Relaxed structures from a DFT study of hexafluorobutadiene adsorbed on Mo(110), with half a layer of O in threefold hollows (2×1)

They can include metastable forms and reference structures, such as a clean host or a free molecule. Learned potentials proposed many of the starting structures, and made any amorphous part.

A slab (C4F6Mo64O8), relaxed in r2SCAN+rVV10 with the first 32 atoms held:
82
Lattice="10.8912 0 0 -3.6304 10.2683 0 0 0 29" pbc="T T F"
Mo 0.908 1.284 5
Mo 3.63 1.284 5
Mo 6.353 1.284 5
Mo 9.076 1.284 5
Mo 0 3.851 5
Mo 2.723 3.851 5
Mo 5.446 3.851 5
Mo 8.168 3.851 5
Mo -0.908 6.418 5
Mo 1.815 6.418 5
Mo 4.538 6.418 5
Mo 7.261 6.418 5
Mo -1.815 8.985 5
Mo 0.908 8.985 5
Mo 3.63 8.985 5
Mo 6.353 8.985 5
Mo 0 0 7.223
Mo 2.723 0 7.223
Mo 5.446 0 7.223
Mo 8.168 0 7.223
Mo -0.908 2.567 7.223
Mo 1.815 2.567 7.223
Mo 4.538 2.567 7.223
Mo 7.261 2.567 7.223
Mo -1.815 5.134 7.223
Mo 0.908 5.134 7.223
Mo 3.63 5.134 7.223
Mo 6.353 5.134 7.223
Mo -2.723 7.701 7.223
Mo 0 7.701 7.223
Mo 2.723 7.701 7.223
Mo 5.446 7.701 7.223
Mo 3.635 1.272 9.432
Mo 9.078 1.288 9.397
Mo 8.164 3.85 9.386
Mo 7.26 6.426 9.393
Mo 6.359 9.004 9.398
Mo 0.903 1.285 9.478
Mo 6.356 1.282 9.477
Mo -0.014 3.848 9.476
Mo 2.724 3.858 9.456
Mo 5.44 3.866 9.476
Mo -0.905 6.41 9.487
Mo 1.826 6.395 9.481
Mo 4.552 6.437 9.478
Mo -1.814 8.976 9.487
Mo 0.927 8.969 9.475
Mo 3.643 8.994 9.48
Mo 1.875 2.524 11.63
Mo 7.308 2.521 11.628
Mo 4.456 2.575 11.631
Mo 9.905 2.629 11.631
Mo 6.397 5.079 11.642
Mo 8.967 5.195 11.624
Mo 5.511 7.651 11.635
Mo 8.087 7.777 11.645
Mo -0.846 10.22 11.638
Mo 4.609 10.215 11.634
Mo 5.372 0.045 11.701
Mo 10.831 0.078 11.661
Mo 0.945 5.068 11.713
Mo 0.043 7.654 11.709
Mo 3.548 5.19 11.822
Mo 2.648 7.698 11.755
O 6.864 0.947 12.768
O 0.454 1.706 12.781
O 5.853 3.442 12.765
O -0.584 4.222 12.776
O 5.121 6.064 12.849
O -1.469 6.782 12.78
O 4.202 8.634 12.806
O -2.259 9.402 12.792
C 1.853 8.125 13.802
C 2.814 5.241 13.925
F 1.383 5.095 14.007
F 0.492 7.764 14.031
F 1.806 9.509 14.009
F 3.296 4.056 14.422
C 3.181 6.311 14.898
C 2.719 7.565 14.874
F 3.119 8.421 15.813
F 4.024 5.951 15.856

A slab (C4F6Mo64O8), relaxed in r2SCAN+rVV10 with the first 32 atoms held:
82
Lattice="10.8912 0 0 -3.6304 10.2683 0 0 0 29" pbc="T T F"
Mo 0.908 1.284 5
Mo 3.63 1.284 5
Mo 6.353 1.284 5
Mo 9.076 1.284 5
Mo 0 3.851 5
Mo 2.723 3.851 5
Mo 5.446 3.851 5
Mo 8.168 3.851 5
Mo -0.908 6.418 5
Mo 1.815 6.418 5
Mo 4.538 6.418 5
Mo 7.261 6.418 5
Mo -1.815 8.985 5
Mo 0.908 8.985 5
Mo 3.63 8.985 5
Mo 6.353 8.985 5
Mo 0 0 7.223
Mo 2.723 0 7.223
Mo 5.446 0 7.223
Mo 8.168 0 7.223
Mo -0.908 2.567 7.223
Mo 1.815 2.567 7.223
Mo 4.538 2.567 7.223
Mo 7.261 2.567 7.223
Mo -1.815 5.134 7.223
Mo 0.908 5.134 7.223
Mo 3.63 5.134 7.223
Mo 6.353 5.134 7.223
Mo -2.723 7.701 7.223
Mo 0 7.701 7.223
Mo 2.723 7.701 7.223
Mo 5.446 7.701 7.223
Mo 9.088 1.303 9.39
Mo 8.165 3.848 9.391
Mo 2.721 3.85 9.444
Mo 7.251 6.408 9.4
Mo 3.658 9.018 9.436
Mo 6.356 8.988 9.391
Mo 0.914 1.267 9.483
Mo 3.636 1.275 9.46
Mo 6.361 1.284 9.475
Mo -0.006 3.851 9.476
Mo 5.436 3.863 9.487
Mo -0.918 6.41 9.475
Mo 1.816 6.426 9.456
Mo 4.525 6.435 9.502
Mo -1.82 8.969 9.502
Mo 0.902 8.988 9.486
Mo 10.84 0.058 11.644
Mo 1.892 2.478 11.637
Mo 7.332 2.511 11.631
Mo 4.463 2.624 11.64
Mo 9.933 2.637 11.649
Mo 0.945 5.102 11.631
Mo 8.986 5.172 11.629
Mo 8.069 7.766 11.634
Mo 4.626 10.205 11.607
Mo 5.42 0.004 11.703
Mo 3.551 5.127 11.715
Mo 6.394 5.061 11.65
Mo 0.034 7.597 11.727
Mo 5.495 7.626 11.652
Mo 2.648 7.762 11.723
Mo -0.808 10.243 11.84
O 6.909 0.924 12.758
O 0.459 1.69 12.791
O 5.903 3.429 12.786
O -0.465 4.254 12.779
O 4.999 6.005 12.81
O -1.544 6.745 12.788
O 4.202 8.646 12.8
O -2.382 9.359 12.83
F 2.297 5.607 13.702
C 2.14 7.139 13.798
C 0.095 9.756 13.839
F 1.483 10.04 13.991
C 0.725 7.261 14.267
C -0.078 8.37 14.356
F 3.099 0.354 14.683
F 2.988 7.414 14.804
F 0.24 6.188 14.902
F -1.22 8.197 14.992

A slab (C4F6Mo64O8), relaxed in r2SCAN+rVV10 with the first 32 atoms held:
82
Lattice="10.8912 0 0 -3.6304 10.2683 0 0 0 29" pbc="T T F"
Mo 0.908 1.284 5
Mo 3.63 1.284 5
Mo 6.353 1.284 5
Mo 9.076 1.284 5
Mo 0 3.851 5
Mo 2.723 3.851 5
Mo 5.446 3.851 5
Mo 8.168 3.851 5
Mo -0.908 6.418 5
Mo 1.815 6.418 5
Mo 4.538 6.418 5
Mo 7.261 6.418 5
Mo -1.815 8.985 5
Mo 0.908 8.985 5
Mo 3.63 8.985 5
Mo 6.353 8.985 5
Mo 0 0 7.223
Mo 2.723 0 7.223
Mo 5.446 0 7.223
Mo 8.168 0 7.223
Mo -0.908 2.567 7.223
Mo 1.815 2.567 7.223
Mo 4.538 2.567 7.223
Mo 7.261 2.567 7.223
Mo -1.815 5.134 7.223
Mo 0.908 5.134 7.223
Mo 3.63 5.134 7.223
Mo 6.353 5.134 7.223
Mo -2.723 7.701 7.223
Mo 0 7.701 7.223
Mo 2.723 7.701 7.223
Mo 5.446 7.701 7.223
Mo 3.611 1.298 9.43
Mo 9.057 1.301 9.427
Mo 2.704 3.862 9.429
Mo 8.149 3.867 9.431
Mo 1.798 6.434 9.433
Mo 7.24 6.431 9.43
Mo 0.891 8.997 9.433
Mo 6.335 8.999 9.429
Mo 0.902 1.29 9.485
Mo 6.347 1.293 9.482
Mo -0.004 3.859 9.484
Mo 5.438 3.859 9.486
Mo -0.913 6.426 9.484
Mo 4.53 6.428 9.486
Mo -1.82 8.992 9.484
Mo 3.624 8.991 9.488
Mo 5.333 0.08 11.621
Mo 10.783 0.082 11.629
Mo 4.429 2.645 11.636
Mo 9.873 2.646 11.63
Mo 3.521 5.207 11.626
Mo 8.961 5.213 11.631
Mo 8.051 7.78 11.631
Mo 1.835 2.535 11.699
Mo 7.279 2.544 11.694
Mo 0.922 5.099 11.69
Mo 6.368 5.106 11.702
Mo 0.009 7.67 11.692
Mo 5.463 7.672 11.696
Mo 2.605 7.769 11.655
Mo -0.887 10.237 11.703
Mo 4.559 10.242 11.69
O 1.302 0.913 12.813
O 6.755 0.921 12.804
O 0.395 3.479 12.81
O 5.84 3.481 12.816
O -0.509 6.046 12.806
O 4.926 6.05 12.816
O -1.425 8.611 12.807
O 4.046 8.633 12.816
F 2.063 7.177 14.271
F 0.578 9.389 15.22
C 2.494 7.997 15.282
C 1.925 9.308 15.31
C 6.248 0.178 15.409
F 7.552 0.231 15.463
F 5.694 1.355 15.505
F 3.986 6.331 15.926
C 3.425 7.497 16.093
F 3.896 8.133 17.136

A slab (Mo64O8), relaxed in r2SCAN+rVV10 with the first 32 atoms held:
72
Lattice="10.8912 0 0 -3.6304 10.2683 0 0 0 25" pbc="T T F"
Mo 0.908 1.284 5
Mo 3.63 1.284 5
Mo 6.353 1.284 5
Mo 9.076 1.284 5
Mo 0 3.851 5
Mo 2.723 3.851 5
Mo 5.446 3.851 5
Mo 8.168 3.851 5
Mo -0.908 6.418 5
Mo 1.815 6.418 5
Mo 4.538 6.418 5
Mo 7.261 6.418 5
Mo -1.815 8.985 5
Mo 0.908 8.985 5
Mo 3.63 8.985 5
Mo 6.353 8.985 5
Mo 0 0 7.223
Mo 2.723 0 7.223
Mo 5.446 0 7.223
Mo 8.168 0 7.223
Mo -0.908 2.567 7.223
Mo 1.815 2.567 7.223
Mo 4.538 2.567 7.223
Mo 7.261 2.567 7.223
Mo -1.815 5.134 7.223
Mo 0.908 5.134 7.223
Mo 3.63 5.134 7.223
Mo 6.353 5.134 7.223
Mo -2.723 7.701 7.223
Mo 0 7.701 7.223
Mo 2.723 7.701 7.223
Mo 5.446 7.701 7.223
Mo 3.629 1.282 9.435
Mo 9.075 1.284 9.423
Mo 2.724 3.852 9.436
Mo 8.168 3.85 9.423
Mo 1.814 6.417 9.435
Mo 7.26 6.418 9.422
Mo 0.909 8.986 9.436
Mo 6.353 8.985 9.422
Mo 0.893 1.286 9.485
Mo 6.367 1.282 9.485
Mo 5.46 3.849 9.485
Mo -0.014 3.852 9.485
Mo -0.922 6.42 9.485
Mo 4.553 6.416 9.485
Mo -1.83 8.986 9.484
Mo 3.645 8.983 9.485
Mo 5.373 0.044 11.645
Mo 1.886 2.533 11.646
Mo 4.465 2.601 11.647
Mo 0.981 5.09 11.646
Mo 3.557 5.178 11.646
Mo 0.073 7.666 11.646
Mo 2.65 7.733 11.647
Mo -0.834 10.225 11.645
Mo 10.829 0.072 11.678
Mo 7.321 2.497 11.676
Mo 9.921 2.638 11.677
Mo 6.415 5.062 11.678
Mo 9.015 5.207 11.678
Mo 5.506 7.632 11.676
Mo 8.107 7.772 11.676
Mo 4.6 10.196 11.678
O 6.795 0.871 12.802
O 0.471 1.699 12.801
O 5.881 3.436 12.801
O -0.443 4.265 12.802
O 4.981 6.005 12.801
O -1.344 6.833 12.8
O 4.065 8.57 12.801
O -2.258 9.399 12.801

A slab (C4F6Mo64O8), relaxed in rev-vdW-DF2 with the first 32 atoms held:
82
Lattice="10.9054 0 0 -3.6351 10.2817 0 0 0 29.0377" pbc="T T F"
Mo 0.909 1.286 5.007
Mo 3.635 1.286 5.007
Mo 6.361 1.286 5.007
Mo 9.088 1.286 5.007
Mo 0 3.856 5.007
Mo 2.727 3.856 5.007
Mo 5.453 3.856 5.007
Mo 8.179 3.856 5.007
Mo -0.909 6.426 5.007
Mo 1.817 6.426 5.007
Mo 4.544 6.426 5.007
Mo 7.27 6.426 5.007
Mo -1.817 8.997 5.007
Mo 0.909 8.997 5.007
Mo 3.635 8.997 5.007
Mo 6.361 8.997 5.007
Mo 0 0 7.232
Mo 2.727 0 7.232
Mo 5.453 0 7.232
Mo 8.179 0 7.232
Mo -0.909 2.57 7.232
Mo 1.817 2.57 7.232
Mo 4.544 2.57 7.232
Mo 7.27 2.57 7.232
Mo -1.817 5.141 7.232
Mo 0.909 5.141 7.232
Mo 3.635 5.141 7.232
Mo 6.361 5.141 7.232
Mo -2.727 7.711 7.232
Mo 0 7.711 7.232
Mo 2.727 7.711 7.232
Mo 5.453 7.711 7.232
Mo 3.641 1.276 9.446
Mo 9.089 1.29 9.405
Mo 8.174 3.854 9.395
Mo 7.269 6.434 9.402
Mo 6.368 9.017 9.407
Mo 0.905 1.286 9.491
Mo 6.362 1.282 9.49
Mo -0.013 3.853 9.49
Mo 2.726 3.864 9.471
Mo 5.445 3.872 9.491
Mo -0.905 6.418 9.499
Mo 1.829 6.404 9.494
Mo 4.557 6.446 9.487
Mo -1.815 8.987 9.5
Mo 0.929 8.979 9.489
Mo 3.649 9.005 9.489
Mo 1.877 2.52 11.647
Mo 7.317 2.525 11.641
Mo 4.463 2.592 11.65
Mo 9.921 2.627 11.642
Mo 8.98 5.196 11.633
Mo 5.516 7.66 11.646
Mo 4.612 10.23 11.643
Mo 5.379 0.042 11.712
Mo 10.848 0.072 11.672
Mo 0.941 5.076 11.733
Mo 6.403 5.087 11.653
Mo 0.039 7.651 11.723
Mo 8.098 7.784 11.655
Mo -0.846 10.235 11.654
Mo 3.554 5.201 11.837
Mo 2.655 7.711 11.774
O 6.874 0.943 12.789
O 0.445 1.705 12.805
O 5.881 3.446 12.791
O -0.594 4.225 12.8
O -1.483 6.787 12.803
O 4.218 8.646 12.831
O -2.267 9.412 12.813
O 5.137 6.072 12.872
C 1.875 8.113 13.838
F 1.4 5.059 14.039
C 2.846 5.207 13.958
F 0.506 7.727 14.066
F 1.807 9.504 14.058
F 3.327 4.013 14.461
C 3.208 6.283 14.934
C 2.746 7.547 14.908
F 4.045 5.923 15.912
F 3.142 8.401 15.864

A slab (C4F6Mo64O8), relaxed in vdW-DF2 with the first 32 atoms held:
82
Lattice="11.1831 0 0 -3.7277 10.5435 0 0 0 29.7772" pbc="T T F"
Mo 0.932 1.318 5.134
Mo 3.727 1.318 5.134
Mo 6.523 1.318 5.134
Mo 9.319 1.318 5.134
Mo 0 3.954 5.134
Mo 2.796 3.954 5.134
Mo 5.592 3.954 5.134
Mo 8.387 3.954 5.134
Mo -0.932 6.59 5.134
Mo 1.864 6.59 5.134
Mo 4.66 6.59 5.134
Mo 7.456 6.59 5.134
Mo -1.864 9.226 5.134
Mo 0.932 9.226 5.134
Mo 3.727 9.226 5.134
Mo 6.523 9.226 5.134
Mo 0 0 7.417
Mo 2.796 0 7.417
Mo 5.592 0 7.417
Mo 8.387 0 7.417
Mo -0.932 2.636 7.417
Mo 1.864 2.636 7.417
Mo 4.66 2.636 7.417
Mo 7.456 2.636 7.417
Mo -1.864 5.272 7.417
Mo 0.932 5.272 7.417
Mo 3.727 5.272 7.417
Mo 6.523 5.272 7.417
Mo -2.796 7.907 7.417
Mo 0 7.907 7.417
Mo 2.796 7.907 7.417
Mo 5.592 7.907 7.417
Mo 9.319 1.324 9.648
Mo 8.38 3.953 9.634
Mo 7.456 6.598 9.64
Mo 6.534 9.253 9.643
Mo 0.931 1.322 9.73
Mo 3.728 1.301 9.679
Mo 6.526 1.319 9.731
Mo -0.017 3.953 9.738
Mo 2.801 3.969 9.73
Mo 5.58 3.972 9.737
Mo -0.926 6.58 9.737
Mo 1.876 6.564 9.731
Mo 4.684 6.619 9.713
Mo -1.863 9.215 9.743
Mo 0.959 9.211 9.741
Mo 3.747 9.235 9.734
Mo 1.943 2.578 11.935
Mo 7.518 2.581 11.941
Mo 10.148 2.701 11.941
Mo 9.177 5.335 11.932
Mo 5.68 7.852 11.932
Mo 8.288 7.994 11.947
Mo 4.746 10.474 11.947
Mo 5.481 0.082 12.011
Mo 11.1 0.086 11.968
Mo 4.571 2.595 11.964
Mo 6.581 5.203 11.951
Mo 0.06 7.83 12.012
Mo -0.869 10.493 11.967
Mo 0.948 5.2 12.059
Mo 2.723 7.841 12.107
Mo 3.611 5.408 12.162
O 7.053 0.952 13.088
O 0.451 1.762 13.095
O 5.992 3.519 13.078
O -0.628 4.342 13.108
O -1.531 6.975 13.09
O 4.323 8.845 13.12
O -2.331 9.662 13.113
O 5.302 6.232 13.177
C 1.983 8.214 14.233
F 1.481 5.026 14.381
C 2.983 5.29 14.356
F 0.542 7.877 14.41
F 1.948 9.63 14.44
F 3.51 4.09 14.838
C 3.208 6.345 15.399
C 2.748 7.61 15.36
F 2.986 8.421 16.429
F 3.896 5.943 16.498
